Relaxed structures from a DFT study of Co(PF3)2 adsorbed on Co/Si-terminated CoSi2(110)

They can include metastable forms and reference structures, such as a clean host or a free molecule. Learned potentials proposed many of the starting structures, and made any amorphous part.

A slab (Co31F6P2Si60), relaxed in rev-vdW-DF2 with the first 54 atoms held:
99
Lattice="11.3475 0 0 -3.7825 10.6985 0 0 0 25" pbc="T T F"
Co 0 0 6
Si 6.935 0.446 6
Si 9.456 1.337 6
Co 5.043 1.783 6
Si 0.63 2.229 6
Si 3.152 3.12 6
Co -1.261 3.566 6
Si 5.674 4.012 6
Si 8.195 4.904 6
Co 3.783 5.349 6
Si -0.63 5.795 6
Si 1.891 6.687 6
Co -2.522 7.132 6
Si 4.413 7.578 6
Si 6.935 8.47 6
Co 2.522 8.915 6
Si -1.891 9.361 6
Si 0.63 10.253 6
Si 1.261 0.446 7.891
Co 8.195 0.892 7.891
Si 3.783 1.337 7.891
Si 6.304 2.229 7.891
Co 1.891 2.675 7.891
Si 8.826 3.12 7.891
Si 0 4.012 7.891
Co 6.935 4.458 7.891
Si 2.522 4.904 7.891
Si 5.043 5.795 7.891
Co 0.63 6.241 7.891
Si 7.565 6.687 7.891
Si -1.261 7.578 7.891
Co 5.674 8.024 7.891
Si 1.261 8.47 7.891
Si 3.782 9.361 7.891
Co -0.63 9.807 7.891
Si 6.304 10.253 7.891
Co 0 0 9.783
Si 6.935 0.446 9.783
Si 9.456 1.337 9.783
Co 5.043 1.783 9.783
Si 0.63 2.229 9.783
Si 3.152 3.12 9.783
Co -1.261 3.566 9.783
Si 5.674 4.012 9.783
Si 8.195 4.904 9.783
Co 3.783 5.349 9.783
Si -0.63 5.795 9.783
Si 1.891 6.687 9.783
Co -2.522 7.132 9.783
Si 4.413 7.578 9.783
Si 6.935 8.47 9.783
Co 2.522 8.915 9.783
Si -1.891 9.361 9.783
Si 0.63 10.253 9.783
Co 6.943 4.453 11.641
Co 5.68 8.03 11.642
Si 1.256 0.428 11.686
Co 8.17 0.885 11.659
Si 3.801 1.341 11.703
Si 6.288 2.222 11.703
Co 1.886 2.668 11.656
Si 8.843 3.111 11.692
Si -0.009 4.012 11.69
Si 2.524 4.906 11.676
Si 5.043 5.793 11.675
Co 0.622 6.247 11.655
Si 7.572 6.686 11.691
Si -1.282 7.587 11.694
Si 1.28 8.478 11.703
Si 3.767 9.359 11.703
Co -0.607 9.813 11.662
Si 6.306 10.269 11.685
Si 0.607 2.221 13.503
Si 3.205 3.128 13.481
Si 5.651 3.998 13.488
Si 8.198 4.899 13.515
Co 3.787 5.351 13.546
Si -0.657 5.792 13.503
Si 1.937 6.71 13.482
Si 4.383 7.577 13.487
Si 6.934 8.47 13.513
Si 7.103 0.504 13.645
Si 9.459 1.337 13.566
Co 5.053 1.768 13.596
Co -1.255 3.57 13.568
Co 8.809 7.127 13.57
Co 2.522 8.934 13.596
Si -1.906 9.355 13.56
Si 0.468 10.197 13.628
Co 7.562 10.695 13.553
Co 1.875 10.692 15.256
F 1.418 7.81 16.549
P 5.106 1.513 16.567
F 3.609 2.033 16.606
F 5.836 2.922 16.559
F 3.731 8.444 16.602
P 2.3 9.128 16.563
F 5.242 1.273 18.124
F 2.197 9.378 18.121

A slab (Co31F6P2Si60), relaxed in rev-vdW-DF2 with the first 54 atoms held:
99
Lattice="11.3475 0 0 -3.7825 10.6985 0 0 0 25" pbc="T T F"
Co 0 0 6
Si 6.935 0.446 6
Si 9.456 1.337 6
Co 5.043 1.783 6
Si 0.63 2.229 6
Si 3.152 3.12 6
Co -1.261 3.566 6
Si 5.674 4.012 6
Si 8.195 4.904 6
Co 3.783 5.349 6
Si -0.63 5.795 6
Si 1.891 6.687 6
Co -2.522 7.132 6
Si 4.413 7.578 6
Si 6.935 8.47 6
Co 2.522 8.915 6
Si -1.891 9.361 6
Si 0.63 10.253 6
Si 1.261 0.446 7.891
Co 8.195 0.892 7.891
Si 3.783 1.337 7.891
Si 6.304 2.229 7.891
Co 1.891 2.675 7.891
Si 8.826 3.12 7.891
Si 0 4.012 7.891
Co 6.935 4.458 7.891
Si 2.522 4.904 7.891
Si 5.043 5.795 7.891
Co 0.63 6.241 7.891
Si 7.565 6.687 7.891
Si -1.261 7.578 7.891
Co 5.674 8.024 7.891
Si 1.261 8.47 7.891
Si 3.782 9.361 7.891
Co -0.63 9.807 7.891
Si 6.304 10.253 7.891
Co 0 0 9.783
Si 6.935 0.446 9.783
Si 9.456 1.337 9.783
Co 5.043 1.783 9.783
Si 0.63 2.229 9.783
Si 3.152 3.12 9.783
Co -1.261 3.566 9.783
Si 5.674 4.012 9.783
Si 8.195 4.904 9.783
Co 3.783 5.349 9.783
Si -0.63 5.795 9.783
Si 1.891 6.687 9.783
Co -2.522 7.132 9.783
Si 4.413 7.578 9.783
Si 6.935 8.47 9.783
Co 2.522 8.915 9.783
Si -1.891 9.361 9.783
Si 0.63 10.253 9.783
Co 0.625 6.234 11.642
Co -0.638 9.809 11.635
Si 1.245 0.453 11.692
Co 8.2 0.899 11.662
Si 3.799 1.34 11.703
Si 6.283 2.228 11.704
Co 1.917 2.68 11.658
Si 8.83 3.14 11.686
Si 0 3.995 11.685
Co 6.911 4.454 11.663
Si 2.539 4.903 11.704
Si 5.022 5.79 11.702
Si 7.586 6.68 11.694
Si -1.268 7.579 11.691
Co 5.681 8.019 11.654
Si 1.261 8.473 11.676
Si 3.78 9.356 11.677
Si 6.314 10.252 11.69
Si 6.87 0.432 13.471
Si 9.492 1.347 13.498
Si -0.631 5.797 13.512
Si 1.923 6.69 13.481
Si 4.372 7.555 13.492
Si 6.957 8.471 13.505
Co 2.515 8.913 13.547
Si -1.882 9.369 13.52
Si 0.641 10.263 13.5
Co 5.03 1.795 13.597
Si 0.63 2.229 13.567
Si 2.988 3.046 13.646
Co -1.256 3.571 13.552
Si 5.827 4.087 13.622
Si 8.213 4.912 13.558
Co 3.782 5.332 13.597
Co -2.505 7.141 13.572
Co 7.562 10.691 13.568
Co 4.437 3.57 15.254
F 6.796 1.81 16.463
P 5.252 2.159 16.55
F 2.324 5.632 16.512
P 3.798 5.046 16.574
F 4.69 0.68 16.651
F 4.582 6.418 16.687
F 5.237 2.449 18.104
F 3.773 4.727 18.122

A slab (Co31F6P2Si60), relaxed in rev-vdW-DF2 with the first 54 atoms held:
99
Lattice="11.3475 0 0 -3.7825 10.6985 0 0 0 25" pbc="T T F"
Co 0 0 6
Si 6.935 0.446 6
Si 9.456 1.337 6
Co 5.043 1.783 6
Si 0.63 2.229 6
Si 3.152 3.12 6
Co -1.261 3.566 6
Si 5.674 4.012 6
Si 8.195 4.904 6
Co 3.783 5.349 6
Si -0.63 5.795 6
Si 1.891 6.687 6
Co -2.522 7.132 6
Si 4.413 7.578 6
Si 6.935 8.47 6
Co 2.522 8.915 6
Si -1.891 9.361 6
Si 0.63 10.253 6
Si 1.261 0.446 7.891
Co 8.195 0.892 7.891
Si 3.783 1.337 7.891
Si 6.304 2.229 7.891
Co 1.891 2.675 7.891
Si 8.826 3.12 7.891
Si 0 4.012 7.891
Co 6.935 4.458 7.891
Si 2.522 4.904 7.891
Si 5.043 5.795 7.891
Co 0.63 6.241 7.891
Si 7.565 6.687 7.891
Si -1.261 7.578 7.891
Co 5.674 8.024 7.891
Si 1.261 8.47 7.891
Si 3.782 9.361 7.891
Co -0.63 9.807 7.891
Si 6.304 10.253 7.891
Co 0 0 9.783
Si 6.935 0.446 9.783
Si 9.456 1.337 9.783
Co 5.043 1.783 9.783
Si 0.63 2.229 9.783
Si 3.152 3.12 9.783
Co -1.261 3.566 9.783
Si 5.674 4.012 9.783
Si 8.195 4.904 9.783
Co 3.783 5.349 9.783
Si -0.63 5.795 9.783
Si 1.891 6.687 9.783
Co -2.522 7.132 9.783
Si 4.413 7.578 9.783
Si 6.935 8.47 9.783
Co 2.522 8.915 9.783
Si -1.891 9.361 9.783
Si 0.63 10.253 9.783
Co 6.94 4.462 11.646
Co -0.636 9.802 11.647
Si 1.254 0.446 11.69
Co 8.204 0.884 11.652
Si 3.784 1.339 11.677
Si 6.302 2.228 11.677
Co 1.882 2.682 11.651
Si 8.833 3.12 11.69
Si -0.02 4.024 11.693
Si 2.539 4.914 11.704
Si 5.027 5.789 11.701
Co 0.654 6.248 11.659
Si 7.569 6.702 11.685
Si -1.265 7.562 11.685
Co 5.65 8.016 11.659
Si 1.277 8.475 11.701
Si 3.765 9.351 11.704
Si 6.324 10.241 11.693
Si 6.893 0.425 13.479
Si 9.478 1.34 13.506
Co 5.043 1.783 13.548
Si 0.609 2.226 13.506
Si 3.194 3.141 13.479
Si 5.638 4.011 13.493
Si 8.201 4.908 13.51
Si -1.897 9.356 13.51
Si 0.666 10.253 13.493
Co 0.013 0.002 13.568
Co 10.074 3.565 13.569
Co 3.78 5.365 13.596
Si -0.639 5.794 13.564
Si 1.715 6.651 13.635
Co -2.522 7.132 13.553
Si 4.589 7.614 13.633
Si 6.943 8.471 13.564
Co 2.525 8.9 13.595
Co 3.153 7.133 15.248
F 2.387 4.275 16.441
F 3.924 9.991 16.439
P 3.353 5.527 16.557
P 2.957 8.739 16.557
F 4.722 4.744 16.711
F 1.589 9.524 16.714
F 3.116 5.771 18.101
F 3.198 8.495 18.1

A slab (Co31F6P2Si60), relaxed in rev-vdW-DF2 with the first 54 atoms held:
99
Lattice="11.3475 0 0 -3.7825 10.6985 0 0 0 25" pbc="T T F"
Co 0 0 6
Si 6.935 0.446 6
Si 9.456 1.337 6
Co 5.043 1.783 6
Si 0.63 2.229 6
Si 3.152 3.12 6
Co -1.261 3.566 6
Si 5.674 4.012 6
Si 8.195 4.904 6
Co 3.783 5.349 6
Si -0.63 5.795 6
Si 1.891 6.687 6
Co -2.522 7.132 6
Si 4.413 7.578 6
Si 6.935 8.47 6
Co 2.522 8.915 6
Si -1.891 9.361 6
Si 0.63 10.253 6
Si 1.261 0.446 7.891
Co 8.195 0.892 7.891
Si 3.783 1.337 7.891
Si 6.304 2.229 7.891
Co 1.891 2.675 7.891
Si 8.826 3.12 7.891
Si 0 4.012 7.891
Co 6.935 4.458 7.891
Si 2.522 4.904 7.891
Si 5.043 5.795 7.891
Co 0.63 6.241 7.891
Si 7.565 6.687 7.891
Si -1.261 7.578 7.891
Co 5.674 8.024 7.891
Si 1.261 8.47 7.891
Si 3.782 9.361 7.891
Co -0.63 9.807 7.891
Si 6.304 10.253 7.891
Co 0 0 9.783
Si 6.935 0.446 9.783
Si 9.456 1.337 9.783
Co 5.043 1.783 9.783
Si 0.63 2.229 9.783
Si 3.152 3.12 9.783
Co -1.261 3.566 9.783
Si 5.674 4.012 9.783
Si 8.195 4.904 9.783
Co 3.783 5.349 9.783
Si -0.63 5.795 9.783
Si 1.891 6.687 9.783
Co -2.522 7.132 9.783
Si 4.413 7.578 9.783
Si 6.935 8.47 9.783
Co 2.522 8.915 9.783
Si -1.891 9.361 9.783
Si 0.63 10.253 9.783
Co 0.638 6.237 11.646
Co 5.668 8.03 11.642
Co -0.627 9.813 11.64
Si 1.24 0.441 11.71
Co 8.221 0.896 11.662
Si 3.785 1.352 11.685
Si 6.3 2.211 11.686
Co 1.866 2.667 11.659
Si 8.844 3.124 11.702
Si -0.018 4.006 11.702
Co 6.929 4.451 11.653
Si 2.54 4.895 11.692
Si 5.035 5.798 11.69
Si 7.567 6.692 11.68
Si -1.265 7.578 11.68
Si 1.267 8.472 11.69
Si 3.764 9.367 11.693
Si 6.328 10.259 11.709
Si 5.653 4.004 13.504
Si 8.242 4.911 13.482
Si -0.661 5.78 13.487
Si 1.903 6.686 13.508
Si 4.406 7.586 13.514
Si 6.958 8.484 13.498
Si -1.917 9.36 13.494
Si 0.627 10.251 13.516
Co -0.002 0.013 13.61
Si 6.92 0.442 13.558
Si 9.295 1.268 13.629
Co 5.04 1.78 13.552
Si 0.798 2.292 13.637
Si 3.16 3.126 13.564
Co -1.256 3.553 13.594
Co 3.793 5.358 13.567
Co -2.522 7.134 13.55
Co 2.508 8.911 13.569
Co 10.707 1.791 15.247
F -3.358 9.62 16.459
P 10.111 3.28 16.565
F 8.603 3.763 16.618
F -0.539 4.702 16.615
P -0.126 0.39 16.693
F 0.988 0.832 17.723
F 6.308 10.689 17.721
F 10.248 2.977 18.116

A slab (Co31F6P2Si60), relaxed in rev-vdW-DF2 with the first 54 atoms held:
99
Lattice="11.3475 0 0 -3.7825 10.6985 0 0 0 25" pbc="T T F"
Co 0 0 6
Si 6.935 0.446 6
Si 9.456 1.337 6
Co 5.043 1.783 6
Si 0.63 2.229 6
Si 3.152 3.12 6
Co -1.261 3.566 6
Si 5.674 4.012 6
Si 8.195 4.904 6
Co 3.783 5.349 6
Si -0.63 5.795 6
Si 1.891 6.687 6
Co -2.522 7.132 6
Si 4.413 7.578 6
Si 6.935 8.47 6
Co 2.522 8.915 6
Si -1.891 9.361 6
Si 0.63 10.253 6
Si 1.261 0.446 7.891
Co 8.195 0.892 7.891
Si 3.783 1.337 7.891
Si 6.304 2.229 7.891
Co 1.891 2.675 7.891
Si 8.826 3.12 7.891
Si 0 4.012 7.891
Co 6.935 4.458 7.891
Si 2.522 4.904 7.891
Si 5.043 5.795 7.891
Co 0.63 6.241 7.891
Si 7.565 6.687 7.891
Si -1.261 7.578 7.891
Co 5.674 8.024 7.891
Si 1.261 8.47 7.891
Si 3.782 9.361 7.891
Co -0.63 9.807 7.891
Si 6.304 10.253 7.891
Co 0 0 9.783
Si 6.935 0.446 9.783
Si 9.456 1.337 9.783
Co 5.043 1.783 9.783
Si 0.63 2.229 9.783
Si 3.152 3.12 9.783
Co -1.261 3.566 9.783
Si 5.674 4.012 9.783
Si 8.195 4.904 9.783
Co 3.783 5.349 9.783
Si -0.63 5.795 9.783
Si 1.891 6.687 9.783
Co -2.522 7.132 9.783
Si 4.413 7.578 9.783
Si 6.935 8.47 9.783
Co 2.522 8.915 9.783
Si -1.891 9.361 9.783
Si 0.63 10.253 9.783
Co 6.94 4.462 11.646
Co -0.636 9.802 11.646
Si 1.254 0.446 11.69
Co 8.204 0.884 11.652
Si 3.785 1.338 11.677
Si 6.302 2.228 11.677
Co 1.883 2.682 11.651
Si 8.833 3.12 11.69
Si -0.02 4.024 11.693
Si 2.539 4.914 11.704
Si 5.027 5.789 11.701
Co 0.655 6.248 11.659
Si 7.569 6.703 11.685
Si -1.265 7.562 11.685
Co 5.65 8.016 11.66
Si 1.277 8.475 11.701
Si 3.765 9.351 11.704
Si 6.324 10.241 11.693
Si 6.893 0.425 13.48
Si 9.478 1.34 13.506
Co 5.043 1.783 13.548
Si 0.61 2.227 13.506
Si 3.193 3.14 13.48
Si 5.638 4.01 13.492
Si 8.201 4.908 13.51
Si -1.896 9.357 13.51
Si 0.665 10.254 13.492
Co 0.013 0.002 13.569
Co 10.074 3.564 13.568
Co 3.78 5.365 13.596
Si -0.638 5.793 13.564
Si 1.717 6.648 13.634
Co -2.522 7.132 13.553
Si 4.587 7.616 13.634
Si 6.943 8.472 13.563
Co 2.524 8.9 13.596
Co 3.153 7.133 15.251
F 2.433 4.268 16.459
F 3.885 9.993 16.457
P 3.387 5.531 16.56
P 2.925 8.735 16.559
F 4.766 4.763 16.698
F 1.549 9.51 16.696
F 3.168 5.774 18.107
F 3.141 8.492 18.107
